Relaxed point defects in BiGeTe3 (P-31m)

Each is one defect in a periodic cell, named by the atoms that it adds and removes. Nearby atoms may have rearranged, and its site needn't be the most stable one. Unless it was free, the lattice is the bulk crystal's, which may come from another functional.

One Bi vacancy (Bi9Ge10Te30, charge +3), loosely relaxed in r2SCAN+rVV10:
49
Lattice="7.3587 0 -7.2579 0 12.7456 0 11.038 6.3728 7.2579" pbc="T T T"
Bi 7.383 8.532 -7.016
Ge 7.476 12.808 -6.18
Te 6.455 2.252 -5.375
Te 9.957 12.688 -5.381
Te 6.189 10.68 -5.301
Te 9.912 8.535 -5.197
Te 5.985 6.643 -4.709
Te 4.965 8.237 -2.603
Te 5.049 4.132 -2.157
Te 4.963 12.681 -2.091
Te 8.643 14.874 -2.125
Te 12.234 4.27 -2.03
Te 8.714 6.41 -1.999
Te 8.675 10.596 -1.992
Te 12.376 8.599 -1.861
Te 12.279 12.731 -1.891
Ge 3.758 6.228 -1.362
Ge 7.442 12.749 -1.25
Ge 11.16 6.449 -1.105
Ge 14.721 12.739 -1.023
Bi 3.779 2.072 -0.299
Bi 7.419 4.269 -0.06
Bi 14.692 16.96 -0.087
Bi 7.382 8.497 -0.05
Bi 10.972 14.878 -0.023
Bi 14.969 8.661 0.082
Bi 3.735 10.645 0.075
Bi 11.071 10.646 0.118
Ge 3.751 6.46 1.064
Te 1.825 4.533 1.167
Ge 7.324 12.771 1.169
Ge 10.873 6.398 1.314
Ge 14.618 12.858 1.398
Te 5.986 14.918 1.84
Te 9.703 4.209 2.038
Te 6.133 6.284 2.008
Te 9.559 8.54 2.012
Te 6.148 10.63 2.027
Te 13.314 14.985 2.03
Te 13.502 10.619 2.142
Te 9.741 12.849 2.103
Te 13.22 6.555 2.535
Te 12.34 8.204 4.64
Te 8.545 6.41 5.26
Te 12.247 16.727 5.341
Te 8.538 14.932 5.389
Te 8.729 10.7 5.464
Ge 11.04 6.216 5.917
Te 12.169 11.947 5.895

One Bi vacancy (Bi9Ge10Te30, charge -3), relaxed in r2SCAN+rVV10:
49
Lattice="7.3587 0 -7.2579 0 12.7456 0 11.038 6.3728 7.2579" pbc="T T T"
Ge 7.309 12.731 -6.06
Te 6.232 2.159 -5.267
Te 9.682 4.257 -5.292
Te 6.167 6.213 -5.279
Te 9.812 8.464 -5.267
Te 6.171 10.525 -5.279
Te 9.8 12.747 -5.278
Te 4.894 4.249 -2.002
Te 12.287 4.264 -1.997
Te 8.589 6.37 -2.004
Te 4.936 8.513 -2.004
Te 12.316 8.52 -1.986
Te 8.595 10.64 -2.007
Te 4.849 12.763 -2.019
Te 12.25 12.759 -1.987
Te 8.561 14.887 -2.018
Ge 3.629 6.388 -1.224
Ge 11.059 6.398 -1.189
Ge 14.744 12.7 -1.21
Ge 7.304 12.751 -1.216
Bi 3.644 10.647 -0.051
Bi 3.428 2.245 -0.021
Bi 7.324 4.228 0.01
Bi 0.012 8.236 0
Bi 7.342 8.506 -0.012
Bi 14.953 8.607 0.005
Bi 11.089 10.603 0.014
Bi 11.049 14.877 -0.004
Bi 14.771 17.01 0.039
Ge 3.656 6.302 1.199
Ge 11.098 6.376 1.225
Ge 7.339 12.763 1.2
Ge 14.789 12.766 1.21
Te 9.815 4.245 2.006
Te 6.15 6.374 1.992
Te 13.556 6.415 2.021
Te 9.833 8.493 2.027
Te 6.109 10.61 1.983
Te 13.522 10.618 1.989
Te 9.813 12.744 2.011
Te 6.086 14.869 2.007
Te 13.485 14.889 1.986
Te 8.677 10.667 5.243
Te 12.25 12.621 5.242
Te 8.606 6.396 5.255
Te 12.146 8.613 5.307
Te 8.596 14.873 5.275
Te 12.236 16.927 5.256
Ge 11.099 6.387 6.035

One Bi vacancy (Bi9Ge10Te30, charge +2, atomic moments summing to 0.6 μB), loosely relaxed in r2SCAN+rVV10:
49
Lattice="7.3587 0 -7.2579 0 12.7456 0 11.038 6.3728 7.2579" pbc="T T T"
Bi 7.357 8.431 -7.013
Ge 7.486 12.794 -6.186
Te 6.452 2.241 -5.396
Te 9.958 12.715 -5.419
Te 9.925 8.564 -5.258
Te 6.213 10.647 -5.303
Te 6.087 6.519 -4.906
Te 4.881 8.446 -2.283
Te 5.046 4.217 -2.161
Te 4.98 12.737 -2.147
Te 8.668 14.895 -2.081
Te 12.237 4.26 -1.99
Te 8.706 6.405 -2.021
Te 8.663 10.602 -1.993
Te 12.355 8.59 -1.854
Te 12.262 12.733 -1.874
Ge 3.78 6.3 -1.294
Ge 7.445 12.764 -1.26
Ge 11.139 6.441 -1.095
Ge 14.708 12.711 -1.018
Bi 3.761 2.067 -0.306
Bi 7.417 4.28 -0.068
Bi 7.324 8.502 -0.062
Bi 3.687 10.601 -0.131
Bi 14.739 16.941 -0.054
Bi 11 14.877 0.036
Bi 14.962 8.657 0.101
Bi 11.059 10.625 0.136
Ge 3.744 6.43 1.119
Te 1.838 4.495 1.188
Ge 7.298 12.761 1.156
Ge 10.879 6.415 1.326
Ge 14.714 12.836 1.402
Te 5.982 14.919 1.835
Te 6.075 10.618 1.945
Te 6.141 6.299 2.031
Te 9.575 8.542 2.033
Te 9.701 4.228 2.051
Te 9.71 12.823 2.115
Te 13.396 14.966 2.056
Te 13.505 10.637 2.153
Te 13.25 6.563 2.515
Te 12.363 8.205 4.63
Te 8.538 6.423 5.28
Te 12.182 16.739 5.261
Te 8.694 10.671 5.429
Te 8.542 14.898 5.391
Ge 11.042 6.22 5.91
Te 12.195 11.954 5.935

One Bi vacancy (Bi9Ge10Te30, charge -2, atomic moments summing to 0.6 μB), relaxed in r2SCAN+rVV10:
49
Lattice="7.3587 0 -7.2579 0 12.7456 0 11.038 6.3728 7.2579" pbc="T T T"
Bi 7.371 8.262 -7.248
Ge 7.33 12.749 -6.068
Te 9.635 4.274 -5.356
Te 6.263 2.188 -5.298
Te 9.812 8.479 -5.274
Te 6.164 10.553 -5.269
Te 9.814 12.747 -5.286
Te 6.141 6.314 -5.159
Te 12.283 4.248 -2.004
Te 4.882 4.259 -2.016
Te 8.605 6.38 -1.999
Te 4.935 8.53 -2.03
Te 12.328 8.519 -1.98
Te 8.601 10.637 -2.002
Te 4.859 12.775 -2.049
Te 12.27 12.753 -1.972
Te 8.572 14.892 -2.028
Ge 3.624 6.406 -1.24
Ge 11.078 6.394 -1.19
Ge 14.761 12.688 -1.176
Ge 7.316 12.759 -1.224
Bi 3.655 10.653 -0.059
Bi 3.476 2.246 -0.016
Bi 7.328 4.239 0.001
Bi 7.344 8.505 -0.007
Bi 14.944 8.596 0.022
Bi 11.084 10.603 0.013
Bi 11.033 14.865 -0.002
Bi 14.75 16.997 0.034
Ge 3.655 6.316 1.184
Ge 11.082 6.365 1.227
Ge 7.324 12.762 1.193
Ge 14.77 12.768 1.251
Te 9.792 4.238 2.006
Te 6.139 6.369 1.992
Te 13.546 6.379 2.046
Te 9.815 8.487 2.02
Te 6.098 10.611 1.987
Te 13.511 10.612 2.02
Te 9.795 12.735 2.013
Te 6.082 14.88 2.001
Te 13.462 14.897 1.997
Te 12.257 8.494 5.171
Te 8.596 6.399 5.261
Te 8.706 10.651 5.296
Te 12.223 12.62 5.262
Te 8.592 14.861 5.279
Te 12.227 16.888 5.264
Ge 11.089 6.36 6.018

One Ge vacancy (Bi10Ge9Te30, charge +2), loosely relaxed in r2SCAN+rVV10:
49
Lattice="7.3587 0 -7.2579 0 12.7456 0 11.038 6.3728 7.2579" pbc="T T T"
Bi 7.336 8.434 -7.141
Te 7.65 12.666 -5.698
Te 9.843 4.235 -5.328
Te 9.927 8.571 -5.267
Te 5.791 10.531 -5.281
Te 6.293 2.299 -5.182
Te 6.203 6.144 -5.167
Te 12.143 4.222 -2.108
Te 5.019 12.799 -2.097
Te 4.929 4.253 -2.015
Te 8.588 6.454 -2.001
Te 4.991 8.54 -1.966
Te 12.405 8.477 -1.967
Te 8.621 10.581 -2.029
Te 12.294 12.793 -1.986
Te 8.773 14.854 -1.98
Ge 3.683 6.411 -1.165
Ge 11.059 6.39 -1.194
Ge 7.458 12.74 -1.211
Ge 14.751 12.722 -1.152
Bi 14.643 17.024 -0.281
Bi 3.862 2.209 -0.121
Bi 3.827 10.557 -0.116
Bi 11.076 10.644 -0.052
Bi 7.506 4.27 0.03
Bi 7.478 8.501 0.116
Bi 14.7 8.539 0.145
Bi 11.099 14.85 0.076
Ge 3.753 6.383 1.249
Ge 11.059 6.365 1.222
Ge 7.403 12.746 1.199
Ge 14.781 12.717 1.269
Te 13.528 6.246 1.98
Te 6.222 6.334 2.039
Te 9.886 8.525 2.049
Te 6.087 10.649 2.011
Te 9.871 12.682 2.014
Te 6.193 14.892 1.995
Te 13.788 14.98 2.05
Te 9.803 4.243 2.058
Te 13.423 10.647 2.076
Te 12.343 8.419 5.234
Te 12.275 12.872 5.234
Te 8.686 14.802 5.239
Te 8.635 6.516 5.327
Te 8.554 10.565 5.275
Te 12.149 16.907 5.348
Ge 11.072 6.352 6.159
Bi 11.132 10.625 7.095

One Ge vacancy (Bi10Ge9Te30, charge -2), relaxed in r2SCAN+rVV10:
49
Lattice="7.3587 0 -7.2579 0 12.7456 0 11.038 6.3728 7.2579" pbc="T T T"
Bi 7.323 8.54 -7.199
Te 6.264 1.925 -5.609
Te 6.222 10.794 -5.476
Te 9.595 12.791 -5.515
Te 9.802 4.235 -5.324
Te 6.167 6.309 -5.208
Te 9.803 8.49 -5.248
Te 4.902 4.262 -2.096
Te 12.23 8.524 -2.053
Te 4.867 8.582 -2.084
Te 4.899 12.724 -2.064
Te 12.258 4.248 -2.045
Te 8.567 6.369 -2.05
Te 8.634 10.646 -2.028
Te 12.275 12.739 -1.979
Te 8.621 14.874 -2.043
Ge 3.652 6.415 -1.325
Ge 11.034 6.369 -1.235
Ge 14.741 12.743 -1.152
Ge 7.356 12.752 -1.232
Bi 3.61 2.095 -0.079
Bi 7.322 4.229 -0.067
Bi 14.788 8.43 -0.102
Bi 7.311 8.522 -0.084
Bi 11.087 10.592 0.043
Bi 3.611 10.685 0.041
Bi 11.076 14.885 0.017
Bi 14.791 17.025 0.027
Ge 3.652 6.375 1.099
Ge 11.041 6.367 1.184
Ge 7.362 12.744 1.187
Ge 14.749 12.7 1.271
Te 6.117 6.373 1.929
Te 9.779 4.242 1.991
Te 13.501 6.397 2.009
Te 9.761 8.47 1.986
Te 13.54 10.529 2.033
Te 6.159 10.593 2.006
Te 9.831 12.748 2
Te 6.136 14.865 1.996
Te 13.498 14.854 2.043
Te 12.237 12.811 5.143
Te 8.59 10.629 5.194
Te 8.588 14.887 5.272
Te 12.181 8.325 5.422
Te 8.797 6.326 5.458
Te 12.141 17.195 5.557
Bi 11.076 10.582 7.135
Ge 11.04 6.374 7.235

One Ge vacancy (Bi10Ge9Te30, charge -4), relaxed in r2SCAN+rVV10:
49
Lattice="7.3587 0 -7.2579 0 12.7456 0 11.038 6.3728 7.2579" pbc="T T T"
Te 6.183 2.036 -5.463
Te 6.203 10.715 -5.443
Te 9.68 12.734 -5.434
Te 9.776 4.219 -5.294
Te 6.131 6.356 -5.256
Te 9.79 8.49 -5.255
Te 12.231 4.25 -2.058
Te 12.214 8.53 -2.061
Te 4.855 12.74 -2.071
Te 4.926 4.249 -2.048
Te 8.559 6.367 -2.009
Te 4.951 8.522 -2.043
Te 8.561 10.635 -2.027
Te 12.265 12.751 -2.027
Te 8.571 14.87 -2.03
Ge 3.678 6.391 -1.283
Ge 11.039 6.378 -1.235
Ge 7.306 12.747 -1.221
Ge 14.74 12.755 -1.193
Bi 3.515 2.052 -0.057
Bi 7.307 4.224 -0.033
Bi 14.875 8.412 -0.048
Bi 7.302 8.52 -0.029
Bi 11.099 10.592 0.002
Bi 3.523 10.705 -0.019
Bi 11.09 14.89 0.001
Bi 14.878 17.064 -0.01
Ge 3.649 6.364 1.138
Ge 11.1 6.368 1.186
Ge 7.351 12.739 1.2
Ge 14.727 12.725 1.227
Te 9.83 4.247 1.995
Te 6.12 6.363 1.992
Te 13.559 6.377 2.015
Te 9.844 8.478 1.997
Te 6.166 10.589 2.016
Te 13.463 10.592 1.998
Te 9.832 12.747 1.98
Te 6.144 14.863 2.011
Te 13.49 14.869 1.998
Te 8.598 10.631 5.197
Te 12.28 12.763 5.179
Te 8.614 14.899 5.229
Te 8.707 6.379 5.363
Te 12.202 8.406 5.372
Te 12.225 17.085 5.392
Ge 11.04 6.375 7.223
Bi 11.044 10.531 7.196
Bi 11.036 14.964 7.24

One Ge vacancy (Bi10Ge9Te30, charge +1, atomic moments summing to 0.6 μB), loosely relaxed in r2SCAN+rVV10:
49
Lattice="7.3587 0 -7.2579 0 12.7456 0 11.038 6.3728 7.2579" pbc="T T T"
Bi 7.352 8.496 -7.154
Te 7.93 12.939 -5.688
Te 9.823 4.246 -5.345
Te 9.939 8.558 -5.286
Te 6.28 2.386 -5.232
Te 6.157 6.265 -5.177
Te 6.108 10.428 -5.2
Te 4.98 12.784 -2.129
Te 8.696 14.863 -2.055
Te 4.911 4.202 -1.994
Te 12.323 4.23 -2.003
Te 8.636 6.373 -2.003
Te 4.954 8.539 -2.041
Te 12.372 8.481 -1.955
Te 8.651 10.601 -2.029
Te 12.269 12.743 -1.994
Ge 11.107 6.349 -1.171
Ge 3.667 6.389 -1.234
Ge 7.421 12.746 -1.248
Ge 14.729 12.735 -1.155
Bi 3.721 2.159 -0.093
Bi 3.822 10.551 -0.149
Bi 7.462 4.218 0.019
Bi 7.463 8.471 0.04
Bi 11.074 10.625 0.002
Bi 11.081 14.852 0.006
Bi 14.736 8.508 0.083
Bi 14.755 16.955 0.082
Ge 11.077 6.342 1.244
Ge 3.744 6.383 1.184
Ge 7.376 12.742 1.167
Ge 14.729 12.715 1.263
Te 9.817 4.209 2.044
Te 6.206 6.334 1.997
Te 9.825 8.477 2.036
Te 6.115 10.611 1.968
Te 9.829 12.724 2.008
Te 6.116 14.855 1.983
Te 13.537 6.34 2.081
Te 13.477 10.585 2.059
Te 13.497 14.85 2.062
Te 12.284 12.847 5.141
Te 12.275 8.519 5.196
Te 8.55 10.594 5.243
Te 8.623 14.866 5.314
Te 12.197 16.989 5.344
Te 8.67 6.379 5.442
Ge 11.124 6.417 6.229
Bi 11.096 10.706 7.081

One Ge vacancy (Bi10Ge9Te30, charge -3, atomic moments summing to 0.6 μB), relaxed in r2SCAN+rVV10:
49
Lattice="7.3587 0 -7.2579 0 12.7456 0 11.038 6.3728 7.2579" pbc="T T T"
Bi 7.333 8.566 -7.212
Te 6.225 1.982 -5.548
Te 9.654 12.772 -5.469
Te 6.21 10.758 -5.447
Te 9.793 4.23 -5.323
Te 9.802 8.49 -5.25
Te 6.157 6.316 -5.22
Te 4.903 4.262 -2.084
Te 4.891 8.569 -2.079
Te 4.884 12.726 -2.066
Te 12.246 4.249 -2.047
Te 8.56 6.365 -2.05
Te 12.22 8.527 -2.05
Te 8.619 10.646 -2.029
Te 12.276 12.742 -1.987
Te 8.607 14.872 -2.039
Ge 3.656 6.414 -1.32
Ge 11.03 6.372 -1.238
Ge 7.342 12.749 -1.231
Ge 14.745 12.746 -1.155
Bi 3.568 2.075 -0.073
Bi 7.311 4.229 -0.067
Bi 14.827 8.416 -0.083
Bi 7.3 8.526 -0.087
Bi 11.098 10.588 0.043
Bi 3.572 10.699 0.024
Bi 11.087 14.888 0.018
Bi 14.833 17.045 0.02
Ge 3.651 6.374 1.103
Ge 11.055 6.366 1.182
Ge 7.365 12.741 1.189
Ge 14.744 12.703 1.267
Te 6.118 6.375 1.94
Te 9.791 4.242 1.99
Te 13.514 6.39 2.012
Te 9.776 8.467 1.987
Te 13.514 10.546 2.029
Te 6.173 10.588 2.001
Te 9.836 12.751 2
Te 6.149 14.866 1.995
Te 13.498 14.856 2.03
Te 8.593 10.629 5.197
Te 12.244 12.801 5.16
Te 8.598 14.891 5.267
Te 8.743 6.346 5.413
Te 12.191 8.36 5.394
Te 12.178 17.14 5.489
Bi 11.066 10.556 7.15
Ge 11.041 6.373 7.234

One Te vacancy (Bi10Ge10Te29, charge -2), relaxed in r2SCAN+rVV10:
49
Lattice="7.3587 0 -7.2579 0 12.7456 0 11.038 6.3728 7.2579" pbc="T T T"
Ge 7.769 12.71 -5.65
Te 6.149 2.102 -5.298
Te 9.794 4.156 -5.274
Te 9.83 8.542 -5.278
Te 6.093 10.601 -5.33
Te 6.183 6.368 -5.246
Te 4.967 12.725 -2.161
Te 12.214 4.275 -2.056
Te 8.626 14.864 -2.097
Te 4.861 4.23 -2.04
Te 8.498 6.413 -2.022
Te 12.255 8.499 -2.027
Te 8.609 10.602 -2.027
Te 12.256 12.745 -1.997
Te 4.796 8.593 -1.949
Ge 3.674 6.379 -1.283
Ge 10.979 6.388 -1.222
Ge 7.412 12.743 -1.234
Ge 14.738 12.745 -1.209
Bi 7.252 4.245 -0.085
Bi 3.624 1.699 -0.001
Bi 0.069 4.201 0.005
Bi 0.058 8.525 0.017
Bi 7.221 8.517 -0.03
Bi 14.784 8.475 -0.001
Bi 11.066 10.592 0.01
Bi 3.582 11.099 0.028
Bi 11.039 14.894 -0.017
Bi 14.759 17.002 -0.02
Ge 3.601 6.346 1.138
Ge 11.016 6.369 1.196
Ge 14.763 12.742 1.207
Ge 7.358 12.752 1.189
Te 6.089 6.34 1.945
Te 9.776 4.233 1.993
Te 13.494 6.366 1.988
Te 9.777 8.487 2.008
Te 13.516 10.606 2.004
Te 6.058 10.666 1.984
Te 9.83 12.745 1.985
Te 6.089 14.842 1.979
Te 13.494 14.865 1.994
Te 8.594 10.615 5.223
Te 12.231 12.733 5.217
Te 8.601 14.888 5.231
Te 12.28 8.448 5.297
Te 12.277 17.069 5.289
Te 8.667 6.38 5.353
Ge 11.083 6.372 6.403

One Te vacancy (Bi10Ge10Te29, charge -1, atomic moments summing to 0.6 μB), relaxed in r2SCAN+rVV10:
49
Lattice="7.3587 0 -7.2579 0 12.7456 0 11.038 6.3728 7.2579" pbc="T T T"
Bi 7.384 4.202 -7.24
Bi 7.35 8.525 -7.238
Ge 7.816 12.72 -5.69
Te 6.169 2.078 -5.291
Te 9.812 4.175 -5.289
Te 9.84 8.558 -5.3
Te 6.12 10.638 -5.327
Te 6.146 6.363 -5.198
Te 4.937 12.747 -2.155
Te 8.62 14.873 -2.091
Te 4.838 4.222 -2.002
Te 12.226 4.271 -2.049
Te 8.51 6.406 -2.027
Te 12.262 8.507 -2.025
Te 4.818 8.612 -1.964
Te 8.6 10.609 -2.03
Te 12.261 12.745 -2.003
Ge 7.383 12.749 -1.253
Ge 3.622 6.393 -1.249
Ge 10.997 6.39 -1.228
Ge 14.735 12.739 -1.188
Bi 3.636 1.909 -0.052
Bi 3.633 10.788 -0.087
Bi 7.327 4.235 -0.043
Bi 7.324 8.519 0.016
Bi 14.776 8.469 0.01
Bi 11.069 10.611 0
Bi 11.047 14.878 -0.021
Bi 14.755 17.015 -0.016
Ge 3.641 6.365 1.167
Ge 11.018 6.365 1.19
Ge 14.733 12.736 1.228
Ge 7.35 12.755 1.167
Te 9.773 4.229 1.992
Te 6.116 6.348 1.974
Te 13.483 6.361 2.007
Te 9.782 8.492 2.009
Te 6.066 10.649 1.974
Te 13.492 10.593 2.013
Te 9.812 12.745 1.984
Te 6.102 14.858 1.979
Te 13.484 14.872 1.996
Te 8.59 10.611 5.237
Te 12.206 12.743 5.22
Te 8.592 14.884 5.244
Te 12.241 8.481 5.278
Te 12.212 17.013 5.253
Te 8.673 6.383 5.353
Ge 11.092 6.365 6.38

One interstitial Bi atom (Bi11Ge10Te30, charge +1), relaxed in r2SCAN+rVV10:
51
Lattice="7.3587 0 -7.2579 0 12.7456 0 11.038 6.3728 7.2579" pbc="T T T"
Ge 7.369 12.818 -6.058
Te 9.699 4.353 -5.466
Te 9.89 12.7 -5.373
Te 6.161 2.194 -5.279
Te 6.221 6.325 -5.311
Te 9.847 8.61 -5.318
Te 6.225 10.631 -5.196
Bi 11.036 15.008 -3.655
Te 4.864 12.772 -2.201
Te 4.996 4.334 -2.095
Te 8.56 6.46 -2.086
Te 4.975 8.55 -2.114
Te 12.271 8.513 -1.985
Te 8.721 10.505 -2.007
Te 12.335 4.257 -1.776
Te 12.176 12.658 -1.79
Te 8.559 14.888 -1.837
Ge 3.687 6.428 -1.259
Ge 10.976 6.425 -1.167
Ge 7.364 12.606 -1.244
Ge 14.715 12.76 -1.19
Bi 3.706 2.136 -0.343
Bi 3.747 10.595 -0.205
Bi 7.381 4.44 -0.013
Bi 0.042 8.495 -0.007
Bi 7.355 8.523 0.005
Bi 14.708 8.465 -0.014
Bi 11.038 10.487 0.201
Bi 14.856 16.949 0.175
Bi 11.02 14.785 0.33
Ge 3.729 6.473 1.165
Ge 7.379 12.58 1.209
Ge 14.762 12.694 1.237
Ge 11.028 6.341 1.261
Te 6.156 14.884 1.747
Te 13.516 6.396 2.041
Te 6.008 10.516 2.037
Te 9.745 4.238 2.112
Te 6.154 6.376 2.057
Te 9.704 8.425 2.113
Te 13.555 10.54 2.076
Te 13.549 14.821 2.12
Te 9.844 12.612 2.18
Te 12.196 8.531 5.102
Te 8.479 10.611 5.128
Te 12.236 12.812 5.206
Te 12.253 16.989 5.188
Te 8.55 6.311 5.32
Te 8.564 14.911 5.273
Ge 11.047 6.37 6.031
Bi 10.915 10.612 7.038

One interstitial Bi atom (Bi11Ge10Te30, charge +3), loosely relaxed in r2SCAN+rVV10:
51
Lattice="7.3587 0 -7.2579 0 12.7456 0 11.038 6.3728 7.2579" pbc="T T T"
Ge 7.338 12.817 -6.121
Te 9.72 4.301 -5.474
Te 9.85 12.665 -5.421
Te 6.175 2.201 -5.309
Te 6.2 6.344 -5.324
Te 9.855 8.547 -5.335
Te 6.236 10.62 -5.254
Bi 11.058 14.88 -3.661
Te 4.965 12.738 -2.172
Te 4.991 4.316 -2.109
Te 8.573 6.382 -2.086
Te 4.952 8.511 -2.138
Te 8.724 10.59 -2.041
Te 12.226 8.529 -1.939
Te 8.546 14.916 -1.861
Te 12.342 4.272 -1.844
Te 12.207 12.608 -1.836
Ge 3.667 6.39 -1.293
Ge 7.402 12.648 -1.254
Ge 10.987 6.405 -1.159
Ge 14.735 12.781 -1.19
Bi 3.682 2.146 -0.349
Bi 3.726 10.553 -0.246
Bi 7.363 8.551 -0.09
Bi 7.362 4.503 0.021
Bi 14.699 8.452 0.003
Bi 14.853 16.959 0.145
Bi 11.022 10.488 0.264
Bi 11.043 14.833 0.287
Ge 3.721 6.428 1.125
Ge 7.358 12.613 1.166
Ge 14.748 12.716 1.23
Ge 11.051 6.337 1.259
Te 6.185 14.878 1.784
Te 6.042 10.553 1.949
Te 6.15 6.442 2.025
Te 13.519 6.385 2.049
Te 9.754 4.241 2.079
Te 9.719 8.42 2.079
Te 13.553 10.551 2.07
Te 9.762 12.693 2.147
Te 13.552 14.848 2.104
Te 12.215 8.531 5.089
Te 8.464 10.596 5.147
Te 12.241 12.798 5.148
Te 12.231 16.985 5.153
Te 8.54 6.32 5.272
Te 8.571 14.927 5.261
Ge 11.033 6.373 5.978
Bi 10.891 10.621 6.995
Bi 11.067 14.858 7.209

One interstitial Bi atom (Bi11Ge10Te30, charge +5), loosely relaxed in r2SCAN+rVV10:
51
Lattice="7.3587 0 -7.2579 0 12.7456 0 11.038 6.3728 7.2579" pbc="T T T"
Bi 7.198 8.487 -7.064
Ge 7.133 12.84 -5.816
Te 9.862 4.285 -5.263
Te 9.908 8.56 -5.324
Te 5.816 2.199 -5.171
Te 6.009 6.385 -5.099
Te 5.953 10.656 -5.107
Te 9.397 13.346 -4.542
Te 4.856 8.388 -2.276
Te 12.308 8.441 -2.209
Te 8.568 14.817 -2.235
Te 12.336 4.215 -2.122
Te 4.837 4.272 -2.116
Te 8.586 6.314 -2.096
Te 8.724 10.528 -2.134
Te 12.317 12.747 -2.059
Te 5.064 12.701 -1.797
Ge 11.098 6.334 -1.305
Ge 3.548 6.359 -1.263
Ge 7.602 12.624 -1.15
Ge 14.766 12.749 -1.205
Bi 3.378 10.157 -0.516
Bi 3.456 2.519 -0.228
Bi 7.515 8.479 -0.178
Bi 11.179 10.587 -0.11
Bi 11.189 14.888 -0.075
Bi 14.711 17.064 -0.082
Bi 7.377 4.346 -0.032
Bi 14.617 8.468 -0.041
Bi 18.237 10.674 0.142
Ge 11.03 6.338 1.112
Ge 3.766 6.401 1.153
Ge 14.608 12.745 1.208
Bi 4.603 12.479 1.253
Ge 7.899 12.7 1.287
Te 9.753 4.214 1.914
Te 6.252 6.317 1.918
Te 9.805 8.498 1.865
Te 13.451 14.965 1.936
Te 13.454 6.341 1.994
Te 13.451 10.573 2.016
Te 10.306 12.681 2.029
Te 6.431 14.707 2.128
Te 6.615 10.562 2.158
Te 11.932 16.951 5.219
Te 8.654 6.46 5.277
Te 12.16 8.618 5.271
Te 8.629 10.594 5.31
Te 8.669 14.868 5.269
Te 12.088 12.801 5.384
Ge 11.048 6.443 6.261

One interstitial Bi atom (Bi11Ge10Te30, charge -1), loosely relaxed in r2SCAN+rVV10:
51
Lattice="7.3587 0 -7.2579 0 12.7456 0 11.038 6.3728 7.2579" pbc="T T T"
Bi 7.413 8.478 -7.142
Te 9.702 4.336 -5.435
Te 9.945 8.575 -5.298
Te 6.006 2.408 -5.24
Te 6.159 6.333 -5.185
Te 6.155 10.424 -5.098
Ge 7.44 12.857 -5.112
Bi 11.275 14.995 -3.784
Ge 7.396 12.641 -2.351
Te 8.656 6.418 -2.258
Te 4.57 12.803 -2.271
Te 4.892 4.351 -2.184
Te 4.916 8.521 -2.193
Te 12.369 8.5 -2.04
Te 8.871 10.344 -2.022
Te 8.8 15.007 -1.986
Te 12.486 4.334 -1.851
Te 12.249 12.661 -1.815
Ge 3.617 6.427 -1.292
Ge 11.034 6.438 -1.284
Ge 14.732 12.755 -1.036
Bi 3.649 2.144 -0.375
Bi 3.745 10.592 -0.287
Bi 7.369 4.453 -0.235
Bi 7.368 8.495 -0.133
Bi 14.668 8.438 0.13
Bi 11.019 10.484 0.162
Bi 11.057 14.83 0.229
Ge 7.428 12.585 0.294
Bi 14.838 16.931 0.309
Ge 10.984 6.339 1.145
Ge 3.743 6.428 1.125
Ge 14.705 12.678 1.394
Te 6.308 14.799 1.429
Te 6.21 10.649 1.668
Te 2.843 12.71 1.847
Te 9.645 12.669 1.835
Te 9.659 4.276 1.984
Te 6.178 6.297 1.966
Te 9.678 8.425 2.023
Te 13.386 6.374 2.135
Te 13.425 10.571 2.204
Te 13.446 14.812 2.208
Te 8.435 10.595 5.218
Te 12.167 12.828 5.214
Te 12.017 8.425 5.328
Te 8.573 14.886 5.395
Te 12.072 17.078 5.44
Te 8.642 6.321 5.633
Ge 11.034 6.375 6.786
Bi 10.851 10.594 7.075

One interstitial Bi atom (Bi11Ge10Te30, charge +2, atomic moments summing to 0.6 μB), relaxed in r2SCAN+rVV10:
51
Lattice="7.3587 0 -7.2579 0 12.7456 0 11.038 6.3728 7.2579" pbc="T T T"
Ge 7.352 12.814 -6.106
Te 9.728 4.321 -5.498
Te 9.869 12.672 -5.417
Te 6.176 2.198 -5.304
Te 6.218 6.331 -5.328
Te 9.844 8.585 -5.344
Te 6.231 10.621 -5.239
Bi 11.034 14.926 -3.665
Te 4.963 8.537 -2.157
Te 4.937 12.756 -2.195
Te 4.998 4.322 -2.108
Te 8.571 6.405 -2.099
Te 12.24 8.521 -1.951
Te 8.733 10.566 -2.039
Te 8.541 14.91 -1.855
Te 12.341 4.264 -1.824
Te 12.188 12.624 -1.808
Ge 3.677 6.413 -1.302
Ge 7.391 12.634 -1.256
Ge 10.982 6.407 -1.164
Ge 14.721 12.762 -1.193
Bi 3.694 2.145 -0.35
Bi 3.734 10.57 -0.251
Bi 7.361 8.539 -0.08
Bi 7.366 4.479 0.01
Bi 14.708 8.459 -0.003
Bi 14.854 16.954 0.149
Bi 11.036 10.488 0.24
Bi 11.034 14.811 0.295
Ge 3.722 6.462 1.119
Ge 7.358 12.598 1.175
Ge 14.76 12.703 1.229
Ge 11.036 6.336 1.259
Te 6.169 14.879 1.761
Te 6.151 6.431 2.021
Te 13.514 6.386 2.041
Te 6.029 10.527 1.962
Te 9.749 4.235 2.09
Te 9.696 8.414 2.089
Te 13.559 10.543 2.075
Te 9.785 12.667 2.15
Te 13.55 14.833 2.101
Te 12.213 8.531 5.084
Te 8.47 10.599 5.139
Te 12.234 12.803 5.156
Te 12.234 16.988 5.156
Te 8.536 6.319 5.289
Te 8.558 14.914 5.262
Ge 11.034 6.375 5.988
Bi 10.915 10.619 7.011
Bi 11.07 14.862 7.214
